Relaxed surfaces of V4O7 (P-1)

Miller indices refer to the conventional cell with roughly a = 5.5 Å, b = 6.8 Å, c = 7.0 Å, alpha = 64.0°, beta = 70.7°, gamma = 75.5°. A slab's termination, or an adsorbate's site, needn't be the most stable one. Unless it was free, the lattice is the bulk crystal's, which may come from another functional.

A (120) slab with CH3 added as an adsorbate (1 C, 3 H, 42 O and 24 V atoms, net moment 37 μB), relaxed in r2SCAN+U with the first 21 atoms held:
70
Lattice="6.9662 0 0 0.4381 11.5991 0 0 0 22.7624" pbc="T T F"
O 5.907 0.656 6.191
O 5.622 5.186 6.347
O 0.505 9.554 6.292
O 1.163 6.804 6.641
O 2.387 4.18 6.799
O 7.056 2.982 6.899
O 1.436 0.464 7.014
V 0.493 4.938 6.985
O 3.656 1.639 7.119
V 7.13 10.962 7.139
V 4.124 4.939 7.211
V 5.484 2.034 7.266
V 1.862 2.318 7.362
V 1.14 8.198 7.537
V 3.554 11.307 7.545
O 2.82 9.298 7.57
V 4.551 8.372 7.72
O 5.268 10.299 7.724
O 3.833 6.596 7.928
O 4.84 3.717 8.336
O 6.351 7.913 8.382
O 6.035 1.048 8.689
O 0.532 5.165 8.833
O 0.71 10.078 8.884
O 1.789 2.474 9.084
O 1.702 7.628 9.421
O 3.184 11.382 9.367
O 4.191 8.647 9.642
V 5.985 9.574 9.604
V 2.421 9.592 9.686
V 3.524 6.745 9.921
V 6.992 6.684 9.95
O 3.061 4.89 10.043
V 1.341 4.084 10.243
V 4.81 4.057 10.241
O 5.364 6.015 10.178
V 2.386 1.218 10.497
V 5.918 1.248 10.517
O 4.149 2.155 10.572
O 6.574 3.189 10.812
O 5.572 10.995 10.793
O 6.587 8.347 11.079
O 0.66 0.748 11.257
O 0.865 5.704 11.379
O 2.282 9.866 11.581
O 1.998 2.898 11.809
O 3.53 7.143 11.842
O 4.482 4.221 12.275
O 3.127 0.495 12.436
V 3.766 2.437 12.483
V 5.29 11.143 12.524
O 5.499 1.457 12.671
V 0.269 2.581 12.666
V 6.478 8.524 12.791
V 2.878 8.725 12.89
V 1.696 11.363 12.92
V 4.213 5.886 12.967
O 4.736 9.367 13.085
O 6.958 10.375 13.111
V 0.862 5.913 13.206
O 5.897 6.68 13.384
O 1.202 7.873 13.358
O 0.239 3.992 13.538
O 0.946 1.208 13.798
O 2.713 5.699 13.855
O 2.474 10.225 14.253
H 0.938 9.45 15.428
C 1.88 9.996 15.516
H 1.689 10.956 16.002
H 2.569 9.413 16.135

A (120) slab with CH3 added as an adsorbate (1 C, 3 H, 42 O and 24 V atoms, net moment 37 μB), relaxed in r2SCAN+U with the first 21 atoms held:
70
Lattice="6.9662 0 0 0.4381 11.5991 0 0 0 22.7624" pbc="T T F"
O 5.907 0.656 6.191
O 5.622 5.186 6.347
O 0.505 9.554 6.292
O 1.163 6.804 6.641
O 2.387 4.18 6.799
O 7.056 2.982 6.899
O 1.436 0.464 7.014
V 0.493 4.938 6.985
O 3.656 1.639 7.119
V 7.13 10.962 7.139
V 4.124 4.939 7.211
V 5.484 2.034 7.266
V 1.862 2.318 7.362
V 1.14 8.198 7.537
V 3.554 11.307 7.545
O 2.82 9.298 7.57
V 4.551 8.372 7.72
O 5.268 10.299 7.724
O 3.833 6.596 7.928
O 4.84 3.717 8.336
O 6.351 7.913 8.382
O 5.992 1.158 8.766
O 0.527 5.159 8.829
O 0.698 10.104 8.885
O 1.793 2.469 9.079
O 1.696 7.629 9.414
O 3.178 11.385 9.361
O 4.184 8.651 9.646
V 5.968 9.59 9.642
V 2.413 9.597 9.685
V 3.519 6.742 9.921
O 3.062 4.881 10.025
V 6.984 6.69 9.954
V 1.35 4.082 10.237
V 4.815 4.05 10.239
O 5.362 6.01 10.176
V 2.396 1.218 10.5
V 5.93 1.229 10.553
O 4.154 2.148 10.562
O 6.58 3.171 10.806
O 5.626 11.059 10.778
O 6.585 8.336 11.079
O 0.655 0.733 11.242
O 0.864 5.692 11.371
O 2.273 9.862 11.581
O 1.998 2.893 11.804
O 3.505 7.112 11.831
O 4.48 4.211 12.249
O 3.114 0.503 12.428
V 3.78 2.428 12.473
O 5.54 1.513 12.603
V 5.265 11.116 12.614
V 0.278 2.602 12.674
V 6.462 8.492 12.803
V 2.865 8.699 12.88
V 1.685 11.346 12.926
V 4.217 5.874 12.965
O 4.721 9.261 13.092
O 6.952 10.343 13.14
V 0.876 5.9 13.204
O 5.897 6.647 13.375
O 1.199 7.845 13.375
O 0.242 3.995 13.575
O 0.93 1.2 13.787
O 2.734 5.677 13.864
O 2.498 10.231 14.249
H 0.981 9.459 15.449
C 1.919 10.013 15.524
H 1.726 10.976 16.002
H 2.618 9.441 16.14

A (120) slab with CH3 added as an adsorbate (1 C, 3 H, 42 O and 24 V atoms, net moment 37 μB), relaxed in r2SCAN+U with the first 21 atoms held:
70
Lattice="6.9662 0 0 0.4381 11.5991 0 0 0 22.7624" pbc="T T F"
O 5.907 0.656 6.191
O 5.622 5.186 6.347
O 0.505 9.554 6.292
O 1.163 6.804 6.641
O 2.387 4.18 6.799
O 7.056 2.982 6.899
O 1.436 0.464 7.014
V 0.493 4.938 6.985
O 3.656 1.639 7.119
V 7.13 10.962 7.139
V 4.124 4.939 7.211
V 5.484 2.034 7.266
V 1.862 2.318 7.362
V 1.14 8.198 7.537
V 3.554 11.307 7.545
O 2.82 9.298 7.57
V 4.551 8.372 7.72
O 5.268 10.299 7.724
O 3.833 6.596 7.928
O 4.84 3.717 8.336
O 6.351 7.913 8.382
O 5.993 1.149 8.766
O 0.51 5.159 8.826
O 0.698 10.109 8.883
O 1.795 2.459 9.081
O 1.692 7.632 9.409
O 3.18 11.384 9.365
O 4.186 8.657 9.643
V 5.973 9.592 9.648
V 2.414 9.596 9.671
V 6.982 6.688 9.947
O 3.053 4.881 10.009
V 3.499 6.754 9.951
V 4.805 4.049 10.249
V 1.35 4.07 10.226
O 5.342 6.027 10.241
V 2.396 1.213 10.514
V 5.949 1.232 10.538
O 4.159 2.131 10.555
O 6.58 3.154 10.785
O 5.647 11.064 10.796
O 6.618 8.352 11.082
O 0.653 0.743 11.266
O 0.862 5.678 11.348
O 2.266 9.848 11.556
O 1.996 2.895 11.806
O 3.418 7.133 11.828
O 4.494 4.197 12.223
O 3.11 0.515 12.448
V 3.795 2.438 12.474
O 5.536 1.517 12.602
V 5.254 11.118 12.625
V 0.261 2.599 12.662
V 6.536 8.528 12.805
V 4.37 5.938 12.872
V 2.877 8.797 12.902
O 4.726 9.185 13.006
V 1.716 11.367 13.016
V 0.862 5.906 13.169
O 6.923 10.364 13.195
O 1.322 7.845 13.32
O 6.05 6.701 13.412
O 0.22 4.018 13.537
O 0.903 1.236 13.821
O 2.712 5.529 13.972
O 2.493 10.17 14.058
H 2.64 3.481 14.411
C 2.898 4.449 14.874
H 3.932 4.419 15.232
H 2.242 4.551 15.741

A (120) slab with CH3 added as an adsorbate (1 C, 3 H, 42 O and 24 V atoms, net moment 37 μB), relaxed in r2SCAN+U with the first 21 atoms held:
70
Lattice="6.9662 0 0 0.4381 11.5991 0 0 0 22.7624" pbc="T T F"
O 5.907 0.656 6.191
O 5.622 5.186 6.347
O 0.505 9.554 6.292
O 1.163 6.804 6.641
O 2.387 4.18 6.799
O 7.056 2.982 6.899
O 1.436 0.464 7.014
V 0.493 4.938 6.985
O 3.656 1.639 7.119
V 7.13 10.962 7.139
V 4.124 4.939 7.211
V 5.484 2.034 7.266
V 1.862 2.318 7.362
V 1.14 8.198 7.537
V 3.554 11.307 7.545
O 2.82 9.298 7.57
V 4.551 8.372 7.72
O 5.268 10.299 7.724
O 3.833 6.596 7.928
O 4.84 3.717 8.336
O 6.351 7.913 8.382
O 5.993 1.148 8.765
O 0.512 5.159 8.826
O 0.699 10.109 8.883
O 1.795 2.459 9.081
O 1.692 7.632 9.409
O 3.181 11.384 9.365
O 4.186 8.656 9.643
V 5.973 9.591 9.648
V 2.415 9.596 9.67
V 6.982 6.687 9.947
O 3.053 4.881 10.01
V 3.5 6.754 9.951
V 1.351 4.07 10.227
O 5.342 6.025 10.239
V 4.805 4.049 10.25
V 2.395 1.212 10.513
V 5.95 1.231 10.537
O 4.16 2.131 10.555
O 6.58 3.153 10.784
O 5.648 11.064 10.795
O 6.618 8.352 11.081
O 0.653 0.742 11.265
O 0.862 5.678 11.35
O 2.266 9.848 11.555
O 1.996 2.893 11.807
O 3.42 7.132 11.828
O 4.492 4.195 12.225
O 3.11 0.513 12.446
V 3.796 2.433 12.471
O 5.537 1.514 12.602
V 5.255 11.116 12.624
V 0.261 2.598 12.66
V 6.535 8.526 12.804
V 4.368 5.936 12.878
V 2.877 8.796 12.9
O 4.726 9.184 13.005
V 1.716 11.366 13.016
V 0.864 5.906 13.173
O 6.924 10.363 13.196
O 1.321 7.847 13.317
O 6.052 6.7 13.412
O 0.218 4.017 13.535
O 0.905 1.236 13.821
O 2.716 5.548 13.981
O 2.494 10.17 14.057
H 2.302 3.649 14.742
H 3.979 4.229 14.984
C 2.922 4.526 14.953
H 2.663 4.89 15.95

A (120) slab with CH3 added as an adsorbate (1 C, 3 H, 42 O and 24 V atoms, net moment 37 μB), relaxed in r2SCAN+U with the first 21 atoms held:
70
Lattice="6.9662 0 0 0.4381 11.5991 0 0 0 22.7624" pbc="T T F"
O 5.907 0.656 6.191
O 5.622 5.186 6.347
O 0.505 9.554 6.292
O 1.163 6.804 6.641
O 2.387 4.18 6.799
O 7.056 2.982 6.899
O 1.436 0.464 7.014
V 0.493 4.938 6.985
O 3.656 1.639 7.119
V 7.13 10.962 7.139
V 4.124 4.939 7.211
V 5.484 2.034 7.266
V 1.862 2.318 7.362
V 1.14 8.198 7.537
V 3.554 11.307 7.545
O 2.82 9.298 7.57
V 4.551 8.372 7.72
O 5.268 10.299 7.724
O 3.833 6.596 7.928
O 4.84 3.717 8.336
O 6.351 7.913 8.382
O 6.002 1.149 8.761
O 0.532 5.164 8.828
O 0.696 10.103 8.882
O 1.793 2.468 9.081
O 1.701 7.633 9.41
O 3.168 11.389 9.365
O 4.192 8.647 9.647
V 5.971 9.59 9.636
V 2.417 9.589 9.662
V 3.524 6.743 9.921
O 3.063 4.884 10.026
V 6.985 6.691 9.955
V 1.35 4.086 10.237
V 4.813 4.051 10.238
O 5.364 6.008 10.172
V 2.385 1.22 10.517
V 5.941 1.234 10.552
O 4.157 2.144 10.57
O 6.573 3.182 10.791
O 5.622 11.063 10.763
O 6.583 8.339 11.08
O 0.652 0.781 11.312
O 0.867 5.699 11.371
O 2.254 9.819 11.548
O 2.005 2.903 11.804
O 3.518 7.104 11.841
O 4.49 4.217 12.255
O 3.103 0.516 12.429
V 3.776 2.442 12.479
O 5.537 1.517 12.627
V 0.261 2.589 12.648
V 5.274 11.12 12.59
V 6.465 8.506 12.804
V 2.867 8.687 12.867
V 4.221 5.871 12.981
V 1.803 11.179 12.954
O 4.714 9.28 13.074
O 6.935 10.367 13.134
V 0.872 5.907 13.205
O 5.903 6.65 13.386
O 1.2 7.855 13.36
O 0.252 3.996 13.537
O 2.723 5.673 13.861
O 0.931 1.27 13.961
O 2.457 10.242 14.153
H 6.186 0.843 15.074
C 0.254 1.174 15.208
H 0.254 2.154 15.691
H 0.773 0.451 15.839

A (120) slab with CH3 added as an adsorbate (1 C, 3 H, 42 O and 24 V atoms, net moment 37 μB), relaxed in r2SCAN+U with the first 21 atoms held:
70
Lattice="6.9662 0 0 0.4381 11.5991 0 0 0 22.7624" pbc="T T F"
O 5.907 0.656 6.191
O 5.622 5.186 6.347
O 0.505 9.554 6.292
O 1.163 6.804 6.641
O 2.387 4.18 6.799
O 7.056 2.982 6.899
O 1.436 0.464 7.014
V 0.493 4.938 6.985
O 3.656 1.639 7.119
V 7.13 10.962 7.139
V 4.124 4.939 7.211
V 5.484 2.034 7.266
V 1.862 2.318 7.362
V 1.14 8.198 7.537
V 3.554 11.307 7.545
O 2.82 9.298 7.57
V 4.551 8.372 7.72
O 5.268 10.299 7.724
O 3.833 6.596 7.928
O 4.84 3.717 8.336
O 6.351 7.913 8.382
O 6.039 1.055 8.694
O 0.533 5.171 8.83
O 0.705 10.08 8.882
O 1.788 2.471 9.085
O 1.704 7.631 9.416
O 3.175 11.384 9.37
O 4.197 8.643 9.644
V 5.985 9.572 9.606
V 2.426 9.585 9.658
V 3.526 6.746 9.922
O 3.059 4.893 10.04
V 6.99 6.687 9.953
V 1.34 4.088 10.241
V 4.807 4.057 10.239
O 5.362 6.012 10.176
V 2.376 1.22 10.515
V 5.931 1.256 10.52
O 4.15 2.151 10.577
O 6.569 3.199 10.793
O 5.581 11.004 10.787
O 6.585 8.347 11.082
O 0.661 0.784 11.326
O 0.865 5.707 11.379
O 2.263 9.825 11.549
O 2.001 2.907 11.809
O 3.535 7.132 11.853
O 4.489 4.221 12.276
O 3.117 0.508 12.437
V 3.759 2.448 12.484
V 5.297 11.14 12.519
V 0.25 2.571 12.643
O 5.503 1.462 12.678
V 6.475 8.527 12.797
V 2.875 8.716 12.877
V 1.81 11.195 12.941
V 4.215 5.881 12.981
O 4.724 9.366 13.068
O 6.935 10.388 13.113
V 0.862 5.914 13.207
O 1.201 7.871 13.346
O 5.899 6.677 13.394
O 0.241 3.991 13.511
O 2.707 5.682 13.854
O 0.952 1.279 13.963
O 2.431 10.245 14.155
H 6.205 0.984 15.114
C 0.306 1.195 15.227
H 0.762 0.392 15.808
H 0.423 2.146 15.752

A (120) slab with CH3 added as an adsorbate (1 C, 3 H, 42 O and 24 V atoms, net moment 37 μB), relaxed in r2SCAN+U with the first 21 atoms held:
70
Lattice="6.9662 0 0 0.4381 11.5991 0 0 0 22.7624" pbc="T T F"
O 5.907 0.656 6.191
O 5.622 5.186 6.347
O 0.505 9.554 6.292
O 1.163 6.804 6.641
O 2.387 4.18 6.799
O 7.056 2.982 6.899
O 1.436 0.464 7.014
V 0.493 4.938 6.985
O 3.656 1.639 7.119
V 7.13 10.962 7.139
V 4.124 4.939 7.211
V 5.484 2.034 7.266
V 1.862 2.318 7.362
V 1.14 8.198 7.537
V 3.554 11.307 7.545
O 2.82 9.298 7.57
V 4.551 8.372 7.72
O 5.268 10.299 7.724
O 3.833 6.596 7.928
O 4.84 3.717 8.336
O 6.351 7.913 8.382
O 6.033 1.05 8.69
O 0.531 5.164 8.833
O 0.71 10.077 8.884
O 1.789 2.474 9.084
O 1.701 7.627 9.421
O 3.183 11.382 9.367
O 4.19 8.647 9.642
V 5.985 9.572 9.603
V 2.421 9.592 9.686
V 3.522 6.745 9.921
V 6.991 6.683 9.949
O 3.06 4.891 10.043
V 1.34 4.084 10.244
V 4.809 4.057 10.241
O 5.362 6.015 10.177
V 2.385 1.218 10.495
V 5.918 1.248 10.52
O 4.147 2.156 10.571
O 6.573 3.188 10.812
O 5.569 10.995 10.791
O 6.585 8.345 11.078
O 0.662 0.745 11.254
O 0.863 5.703 11.379
O 2.283 9.866 11.582
O 1.996 2.899 11.811
O 3.528 7.144 11.842
O 4.481 4.22 12.274
O 3.127 0.495 12.439
V 3.764 2.437 12.482
V 5.288 11.144 12.521
O 5.5 1.457 12.665
V 0.268 2.583 12.669
V 6.475 8.522 12.79
V 2.874 8.726 12.894
V 1.694 11.362 12.919
V 4.21 5.887 12.966
O 4.733 9.369 13.087
O 6.956 10.375 13.105
V 0.86 5.913 13.206
O 5.894 6.68 13.383
O 1.198 7.872 13.359
O 0.236 3.993 13.542
O 0.943 1.208 13.796
O 2.713 5.699 13.855
O 2.463 10.222 14.257
H 0.873 9.513 15.404
C 1.846 9.997 15.512
H 1.71 10.956 16.018
H 2.492 9.359 16.121

A (120) slab with CH3 added as an adsorbate (1 C, 3 H, 42 O and 24 V atoms, net moment 37 μB), relaxed in r2SCAN+U with the first 21 atoms held:
70
Lattice="6.9662 0 0 0.4381 11.5991 0 0 0 22.7624" pbc="T T F"
O 5.907 0.656 6.191
O 5.622 5.186 6.347
O 0.505 9.554 6.292
O 1.163 6.804 6.641
O 2.387 4.18 6.799
O 7.056 2.982 6.899
O 1.436 0.464 7.014
V 0.493 4.938 6.985
O 3.656 1.639 7.119
V 7.13 10.962 7.139
V 4.124 4.939 7.211
V 5.484 2.034 7.266
V 1.862 2.318 7.362
V 1.14 8.198 7.537
V 3.554 11.307 7.545
O 2.82 9.298 7.57
V 4.551 8.372 7.72
O 5.268 10.299 7.724
O 3.833 6.596 7.928
O 4.84 3.717 8.336
O 6.351 7.913 8.382
O 6.042 1.052 8.691
O 0.535 5.171 8.83
O 0.706 10.079 8.882
O 1.788 2.472 9.085
O 1.706 7.632 9.416
O 3.174 11.385 9.371
O 4.198 8.643 9.644
V 5.985 9.573 9.605
V 2.427 9.585 9.658
V 3.527 6.746 9.922
O 3.06 4.893 10.041
V 6.99 6.687 9.952
V 1.341 4.088 10.241
V 4.807 4.056 10.24
O 5.364 6.012 10.175
V 2.375 1.22 10.517
V 5.928 1.253 10.517
O 4.151 2.151 10.579
O 6.569 3.198 10.794
O 5.577 11.005 10.782
O 6.585 8.347 11.081
O 0.658 0.788 11.33
O 0.867 5.709 11.377
O 2.263 9.826 11.547
O 2.004 2.908 11.809
O 3.539 7.135 11.853
O 4.489 4.222 12.277
O 3.116 0.507 12.431
V 3.76 2.448 12.487
V 5.3 11.145 12.515
V 0.251 2.57 12.64
O 5.499 1.463 12.692
V 6.479 8.53 12.795
V 2.877 8.721 12.877
V 1.811 11.196 12.94
V 4.218 5.882 12.98
O 4.728 9.375 13.067
O 6.94 10.387 13.109
V 0.865 5.915 13.206
O 1.205 7.874 13.342
O 5.903 6.678 13.392
O 0.25 3.993 13.506
O 2.709 5.687 13.853
O 0.96 1.28 13.961
O 2.436 10.249 14.154
H 6.252 0.841 15.126
C 0.32 1.185 15.227
H 0.323 2.168 15.702
H 0.866 0.473 15.847

A (120) slab (42 O and 24 V atoms, net moment 36 μB), relaxed in r2SCAN+U with the first 21 atoms held:
66
Lattice="6.9662 0 0 0.4381 11.5991 0 0 0 22.7624" pbc="T T F"
O 5.907 0.656 6.191
O 5.622 5.186 6.347
O 0.505 9.554 6.292
O 1.163 6.804 6.641
O 2.387 4.18 6.799
O 7.056 2.982 6.899
O 1.436 0.464 7.014
V 0.493 4.938 6.985
O 3.656 1.639 7.119
V 7.13 10.962 7.139
V 4.124 4.939 7.211
V 5.484 2.034 7.266
V 1.862 2.318 7.362
V 1.14 8.198 7.537
V 3.554 11.307 7.545
O 2.82 9.298 7.57
V 4.551 8.372 7.72
O 5.268 10.299 7.724
O 3.833 6.596 7.928
O 4.84 3.717 8.336
O 6.351 7.913 8.382
O 6.031 1.059 8.7
O 0.53 5.164 8.829
O 0.708 10.08 8.883
O 1.789 2.469 9.084
O 1.702 7.629 9.417
O 3.181 11.384 9.369
O 4.189 8.649 9.64
V 5.984 9.575 9.606
V 2.422 9.593 9.668
V 6.989 6.685 9.947
V 3.521 6.75 9.929
O 3.059 4.895 10.043
V 1.34 4.081 10.238
V 4.809 4.06 10.242
O 5.36 6.019 10.176
V 2.38 1.215 10.51
V 5.918 1.242 10.528
O 4.145 2.157 10.574
O 6.572 3.183 10.802
O 5.565 11.003 10.779
O 6.587 8.348 11.071
O 0.661 0.749 11.28
O 0.861 5.698 11.367
O 2.272 9.831 11.552
O 1.997 2.902 11.809
O 3.532 7.164 11.852
O 4.488 4.24 12.269
O 3.116 0.507 12.45
V 3.767 2.457 12.482
V 5.288 11.146 12.521
O 5.494 1.467 12.656
V 0.26 2.577 12.658
V 6.483 8.529 12.785
V 2.836 8.802 12.923
V 4.207 5.908 12.97
O 4.721 9.337 13.015
V 1.723 11.376 12.999
O 6.936 10.38 13.112
V 0.863 5.896 13.191
O 1.249 7.856 13.276
O 5.92 6.685 13.38
O 0.231 3.997 13.516
O 0.913 1.219 13.824
O 2.706 5.672 13.834
O 2.443 10.164 14.065
